Relaxed point defects in BP (P63mc)

Each is one defect in a periodic cell, named by the atoms that it adds and removes. Nearby atoms may have rearranged, and its site needn't be the most stable one. Unless it was free, the lattice is the bulk crystal's, which may come from another functional.

One interstitial H atom (B76HP76, charge +1), loosely relaxed in r2SCAN:
153
Lattice="-3.1991 -5.541 10.5282 -7.9977 -2.7705 -10.5282 1.5995 -13.8525 0" pbc="T T T"
P -6.37 -16.751 -8.587
H -7.147 -15.273 -8.62
P -6.386 -11.065 -8.562
P -7.991 -8.31 -8.559
P -6.391 -5.551 -8.563
B -6.39 -9.226 -7.899
B -7.993 -6.466 -7.898
B -6.351 -3.704 -7.878
B -6.342 -14.711 -7.844
P -6.413 -14.785 -5.887
P -3.196 -14.776 -5.914
P -7.996 -11.994 -5.902
P -4.796 -12.004 -5.915
P -6.393 -9.233 -5.913
P -7.993 -6.467 -5.912
P -4.792 -6.467 -5.913
P -6.388 -3.7 -5.9
B -6.397 -16.637 -5.254
B -4.795 -13.852 -5.258
B -8.007 -13.846 -5.252
B -6.391 -11.078 -5.25
B -3.195 -11.082 -5.254
B -7.992 -8.312 -5.252
B -4.791 -8.312 -5.253
B -9.594 -5.549 -5.253
B -6.391 -5.548 -5.251
B -4.79 -2.769 -5.251
P -7.997 -19.393 -3.293
P -6.395 -16.623 -3.291
P -4.797 -13.851 -3.293
P -7.996 -13.848 -3.29
P -1.598 -13.85 -3.294
P -9.593 -11.079 -3.292
P -6.393 -11.078 -3.292
P -3.197 -11.079 -3.296
P -7.992 -8.31 -3.293
P -4.794 -8.308 -3.294
P -6.394 -5.54 -3.291
P -3.196 -5.537 -3.294
P -4.795 -2.767 -3.292
B -6.395 -18.471 -2.64
B -7.994 -15.696 -2.639
B -4.795 -15.697 -2.638
B -9.595 -12.925 -2.638
B -6.394 -12.925 -2.637
B -3.194 -12.925 -2.64
B -7.992 -10.155 -2.637
B -4.793 -10.154 -2.638
B -1.596 -10.154 -2.642
B -9.593 -7.389 -2.64
B -6.392 -7.386 -2.637
B -3.195 -7.383 -2.638
B -4.794 -4.614 -2.637
B -1.596 -4.614 -2.639
B -3.194 -1.843 -2.638
P -9.592 -18.462 -0.655
P -6.391 -18.469 -0.655
P -7.99 -15.697 -0.652
P -4.792 -15.698 -0.651
P -1.594 -15.701 -0.653
P -9.588 -12.932 -0.652
P -6.39 -12.927 -0.651
P -3.195 -12.926 -0.653
P 0.001 -12.931 -0.651
P -7.988 -10.159 -0.652
P -4.794 -10.154 -0.653
P -1.603 -10.149 -0.659
P -9.586 -7.392 -0.655
P -6.39 -7.385 -0.652
P -3.195 -7.383 -0.653
P 0.006 -7.385 -0.653
P -4.793 -4.616 -0.651
P -1.593 -4.62 -0.653
B -7.998 -19.396 -0.002
B -9.592 -16.618 0.008
B -6.393 -16.624 0.008
B -3.195 -16.623 0.01
B -7.99 -13.852 0.009
B -4.793 -13.852 0.01
B -1.597 -13.854 0.008
B -9.587 -11.086 0.007
B -6.391 -11.082 0.009
B -3.197 -11.08 0.008
B -0.001 -11.071 -0.001
B -11.186 -8.329 -0.01
B -7.989 -8.313 0.008
B -4.793 -8.309 0.01
B -1.596 -8.305 0.008
B -6.393 -5.54 0.009
B -3.195 -5.539 0.01
B 0.006 -5.54 0.01
B -1.597 -2.775 0.007
P -7.97 -19.376 1.952
P -6.392 -16.616 1.968
P -3.197 -16.62 1.969
P -7.99 -13.848 1.968
P -4.793 -13.847 1.969
P -1.596 -13.849 1.966
P -6.391 -11.077 1.968
P -3.206 -11.07 1.968
P -0.071 -10.994 1.955
P -7.976 -8.306 1.966
P -4.795 -8.304 1.969
P -1.605 -8.296 1.967
P -6.391 -5.536 1.968
P -3.196 -5.537 1.969
P -1.597 -2.787 1.967
B -6.389 -20.316 2.629
B -7.994 -17.537 2.629
B -4.797 -17.543 2.628
B -6.392 -14.772 2.629
B -3.196 -14.774 2.63
B -0.006 -14.796 2.634
B -7.987 -12.004 2.63
B -4.797 -12.003 2.629
B -1.61 -11.998 2.634
B -6.388 -9.233 2.63
B -3.198 -9.227 2.63
B 0.008 -9.184 2.647
B -4.794 -6.461 2.628
B -1.597 -6.454 2.631
B -3.201 -3.694 2.629
P -4.797 -17.546 4.613
P -1.6 -17.547 4.614
P -6.393 -14.776 4.614
P -3.199 -14.777 4.614
P -0.003 -14.786 4.619
P -4.797 -12.006 4.614
P -1.606 -12.004 4.619
P -6.393 -9.235 4.615
P -3.198 -9.231 4.615
P -4.797 -6.463 4.614
P -1.597 -6.461 4.616
B -4.795 -19.392 5.274
B -3.196 -16.624 5.274
B -4.794 -13.851 5.275
B -1.599 -13.853 5.273
B -6.393 -11.081 5.275
B -3.201 -11.077 5.275
B -4.796 -8.308 5.274
B -1.599 -8.307 5.278
B -3.196 -5.54 5.274
P -3.198 -16.62 7.233
P -4.797 -13.848 7.234
P -1.597 -13.849 7.234
P -3.198 -11.079 7.235
P -4.797 -8.309 7.232
P -3.197 -5.54 7.233
B -3.194 -18.466 7.889
B -1.597 -15.696 7.888
B -3.195 -12.925 7.89
B -3.195 -7.387 7.884
P -3.191 -7.405 9.866

One interstitial H atom (B76HP76, charge -1), relaxed in r2SCAN:
153
Lattice="-3.1991 -5.541 10.5282 -7.9977 -2.7705 -10.5282 1.5995 -13.8525 0" pbc="T T T"
B -6.401 -16.625 -10.516
P -6.401 -16.623 -8.557
P -6.399 -11.078 -8.559
P -7.999 -8.309 -8.56
P -6.399 -5.543 -8.566
B -6.399 -14.775 -7.904
B -6.401 -9.232 -7.904
B -7.999 -6.465 -7.904
B -6.398 -3.693 -7.903
H -4.791 -15.689 -6.687
P -6.353 -14.803 -5.943
P -3.251 -14.806 -5.945
P -7.994 -12.019 -5.917
P -4.8 -11.997 -5.917
P -6.404 -9.233 -5.917
P -7.995 -6.458 -5.916
P -4.807 -6.458 -5.916
P -6.398 -3.642 -5.941
B -7.982 -13.866 -5.265
B -6.399 -11.078 -5.26
B -3.197 -11.078 -5.261
B -8.001 -8.307 -5.259
B -4.8 -8.307 -5.261
B -6.399 -5.522 -5.263
B -6.416 -16.634 -5.247
B -4.799 -13.83 -5.245
B -4.778 -2.782 -5.246
P -7.999 -19.392 -3.297
P -6.403 -16.624 -3.297
P -7.995 -13.853 -3.308
P -1.603 -13.853 -3.309
P -4.799 -13.845 -3.296
P -9.595 -11.082 -3.299
P -6.399 -11.08 -3.299
P -3.2 -11.08 -3.301
P -7.998 -8.308 -3.298
P -4.801 -8.308 -3.3
P -6.399 -5.535 -3.307
P -3.2 -5.539 -3.301
P -4.793 -2.771 -3.298
B -6.396 -18.468 -2.638
B -7.998 -15.697 -2.639
B -4.797 -15.697 -2.646
B -9.592 -12.932 -2.642
B -6.399 -12.927 -2.638
B -3.196 -12.927 -2.639
B -7.995 -10.156 -2.64
B -4.798 -10.155 -2.641
B -1.6 -10.155 -2.643
B -9.597 -7.386 -2.638
B -6.397 -7.381 -2.641
B -3.198 -7.385 -2.642
B -4.797 -4.615 -2.64
B -1.598 -4.617 -2.641
B -3.196 -1.844 -2.638
P -9.596 -18.469 -0.654
P -6.395 -18.47 -0.654
P -7.996 -15.698 -0.654
P -4.796 -15.699 -0.658
P -1.597 -15.699 -0.654
P -9.595 -12.928 -0.659
P -6.398 -12.927 -0.655
P -3.197 -12.928 -0.655
P 0.001 -12.929 -0.656
P -7.995 -10.157 -0.654
P -4.796 -10.159 -0.654
P -1.597 -10.159 -0.658
P -6.394 -7.388 -0.655
P -3.195 -7.388 -0.654
P 0.002 -7.386 -0.654
P -4.795 -4.618 -0.658
P -1.598 -4.618 -0.654
P -9.595 -7.388 -0.649
B -7.997 -19.39 0.011
B -9.597 -16.622 0.008
B -6.397 -16.623 0.007
B -3.198 -16.624 0.007
B -7.998 -13.852 0.009
B -4.798 -13.853 0.007
B -1.599 -13.853 0.009
B -9.595 -11.087 0.004
B -6.398 -11.083 0.009
B -3.198 -11.083 0.008
B -0.003 -11.082 0.003
B -7.992 -8.313 0.012
B -4.796 -8.312 0.008
B -1.598 -8.313 0.007
B -6.393 -5.54 0.003
B -3.199 -5.542 0.008
B 0.002 -5.54 0.007
B -1.599 -2.772 0.009
P -7.998 -19.388 1.97
P -6.397 -16.619 1.968
P -3.199 -16.622 1.968
P -4.801 -13.85 1.966
P -1.602 -13.851 1.968
P -7.998 -13.849 1.969
P -6.399 -11.081 1.969
P -3.2 -11.082 1.968
P -0.006 -11.078 1.96
P -7.993 -8.31 1.971
P -4.794 -8.312 1.969
P -1.596 -8.311 1.969
P -6.39 -5.537 1.959
P -3.197 -5.541 1.969
P -1.6 -2.77 1.969
B -6.398 -20.314 2.623
B -7.999 -17.539 2.626
B -4.799 -17.546 2.623
B -6.4 -14.774 2.624
B -3.204 -14.776 2.623
B -0.007 -14.777 2.626
B -8 -12.005 2.624
B -4.802 -12.006 2.623
B -1.603 -12.004 2.623
B -6.392 -9.238 2.626
B -3.197 -9.235 2.624
B 0 -9.235 2.624
B -4.798 -6.464 2.623
B -1.599 -6.466 2.624
B -3.2 -3.695 2.624
P -4.804 -17.558 4.61
P -1.602 -17.552 4.611
P -6.401 -14.773 4.609
P -3.206 -14.78 4.61
P -0.01 -14.78 4.612
P -4.798 -12.008 4.609
P -1.593 -12.003 4.61
P -6.39 -9.24 4.611
P -3.194 -9.236 4.61
P -4.81 -6.465 4.611
P -1.6 -6.468 4.611
B -4.815 -19.406 5.263
B -3.204 -16.627 5.267
B -4.801 -13.852 5.268
B -1.605 -13.854 5.267
B -6.395 -11.086 5.268
B -3.195 -11.085 5.267
B -4.791 -8.315 5.269
B -1.59 -8.315 5.269
B -3.201 -5.546 5.269
B -1.603 -2.774 5.27
P -3.201 -16.623 7.228
P -4.8 -13.851 7.228
P -1.602 -13.851 7.228
P -3.198 -11.08 7.228
P -4.797 -8.31 7.229
P -3.2 -5.541 7.231
B -3.203 -18.471 7.887
B -1.601 -15.698 7.887
B -3.2 -12.927 7.887
B -3.196 -7.388 7.889
P -3.196 -7.388 9.875

One interstitial H atom (B76HP76, atomic moments summing to 0.5 μB), relaxed in r2SCAN:
153
Lattice="-3.1991 -5.541 10.5282 -7.9977 -2.7705 -10.5282 1.5995 -13.8525 0" pbc="T T T"
B -7.998 -2.772 -10.524
P -6.401 -16.622 -8.567
P -6.398 -11.078 -8.561
P -7.996 -8.31 -8.561
P -6.396 -5.547 -8.562
B -6.402 -14.771 -7.908
B -6.397 -9.232 -7.904
B -7.998 -6.464 -7.904
B -6.396 -3.696 -7.911
H -4.787 -15.692 -6.769
P -6.399 -14.777 -5.912
P -3.203 -14.78 -5.917
P -7.999 -12.003 -5.918
P -4.798 -12.002 -5.918
P -6.399 -9.236 -5.918
P -8.001 -6.468 -5.918
P -4.796 -6.469 -5.918
P -6.399 -3.697 -5.915
B -8.007 -13.847 -5.254
B -6.398 -11.082 -5.257
B -3.197 -11.082 -5.257
B -7.997 -8.314 -5.255
B -4.798 -8.316 -5.256
B -6.397 -5.556 -5.254
B -9.598 -5.543 -5.256
B -6.406 -16.63 -5.248
B -4.799 -13.842 -5.246
B -4.789 -2.779 -5.249
P -7.999 -19.392 -3.296
P -6.401 -16.622 -3.293
P -7.999 -13.851 -3.295
P -1.601 -13.851 -3.295
P -4.8 -13.848 -3.292
P -9.6 -11.08 -3.297
P -6.4 -11.081 -3.297
P -3.201 -11.08 -3.297
P -8 -8.31 -3.296
P -4.8 -8.311 -3.297
P -6.399 -5.538 -3.295
P -3.201 -5.54 -3.297
P -4.797 -2.77 -3.294
B -6.398 -18.469 -2.638
B -7.999 -15.698 -2.638
B -4.798 -15.698 -2.64
B -9.599 -12.927 -2.64
B -6.399 -12.927 -2.637
B -3.199 -12.927 -2.637
B -7.999 -10.158 -2.641
B -4.8 -10.158 -2.64
B -1.6 -10.157 -2.641
B -9.599 -7.386 -2.639
B -6.398 -7.387 -2.641
B -3.2 -7.387 -2.64
B -4.799 -4.616 -2.638
B -1.601 -4.616 -2.64
B -3.199 -1.845 -2.638
P -9.596 -18.47 -0.656
P -6.395 -18.471 -0.654
P -7.996 -15.7 -0.653
P -4.796 -15.7 -0.654
P -1.596 -15.699 -0.653
P -9.595 -12.931 -0.654
P -6.397 -12.93 -0.652
P -3.196 -12.929 -0.652
P 0.002 -12.929 -0.655
P -7.995 -10.161 -0.656
P -4.797 -10.159 -0.654
P -1.598 -10.159 -0.655
P -9.595 -7.388 -0.653
P -6.395 -7.387 -0.655
P -3.197 -7.389 -0.654
P 0.002 -7.389 -0.654
P -4.795 -4.619 -0.653
P -1.597 -4.618 -0.654
B -7.996 -19.392 0.005
B -9.596 -16.624 0.007
B -6.396 -16.624 0.007
B -3.196 -16.624 0.007
B -7.996 -13.854 0.009
B -4.797 -13.853 0.007
B -1.597 -13.853 0.009
B -9.595 -11.084 0.006
B -6.396 -11.083 0.007
B -3.197 -11.082 0.007
B 0.001 -11.082 0.005
B -7.994 -8.314 0.002
B -4.797 -8.313 0.007
B -1.598 -8.312 0.007
B -6.395 -5.542 0.007
B -3.197 -5.542 0.008
B 0.001 -5.542 0.007
B -1.597 -2.771 0.008
P -7.998 -19.385 1.962
P -6.394 -16.619 1.967
P -3.196 -16.619 1.966
P -7.996 -13.852 1.968
P -4.796 -13.85 1.967
P -1.598 -13.849 1.968
P -6.395 -11.081 1.967
P -3.199 -11.078 1.967
P -0.007 -11.074 1.965
P -7.99 -8.312 1.959
P -4.795 -8.308 1.967
P -1.599 -8.307 1.966
P -6.388 -5.534 1.966
P -3.196 -5.538 1.967
P -1.598 -2.769 1.968
B -6.394 -20.313 2.616
B -7.996 -17.54 2.623
B -4.795 -17.541 2.625
B -6.396 -14.773 2.624
B -3.198 -14.774 2.624
B -0.001 -14.775 2.624
B -7.994 -12.006 2.624
B -4.797 -12.004 2.624
B -1.602 -12.003 2.625
B -6.393 -9.235 2.623
B -3.197 -9.232 2.624
B 0 -9.229 2.624
B -4.794 -6.463 2.625
B -1.598 -6.462 2.624
B -3.198 -3.692 2.625
P -4.797 -17.547 4.611
P -1.6 -17.549 4.61
P -6.397 -14.776 4.61
P -3.199 -14.777 4.61
P -0.004 -14.779 4.611
P -4.798 -12.008 4.61
P -1.603 -12.006 4.611
P -6.394 -9.239 4.61
P -3.199 -9.235 4.61
P -4.798 -6.464 4.611
P -1.6 -6.464 4.61
B -4.79 -19.389 5.275
B -3.197 -16.623 5.271
B -4.797 -13.854 5.272
B -1.6 -13.853 5.271
B -6.396 -11.085 5.272
B -3.2 -11.082 5.272
B -4.797 -8.312 5.271
B -1.6 -8.311 5.272
B -3.198 -5.542 5.273
P -3.201 -16.621 7.23
P -4.8 -13.851 7.231
P -1.601 -13.85 7.231
P -3.201 -11.08 7.232
P -4.8 -8.31 7.231
P -3.201 -5.539 7.232
B -3.2 -18.468 7.888
B -1.601 -15.697 7.887
B -3.2 -12.927 7.888
B -3.2 -7.387 7.888
P -3.197 -7.389 9.873
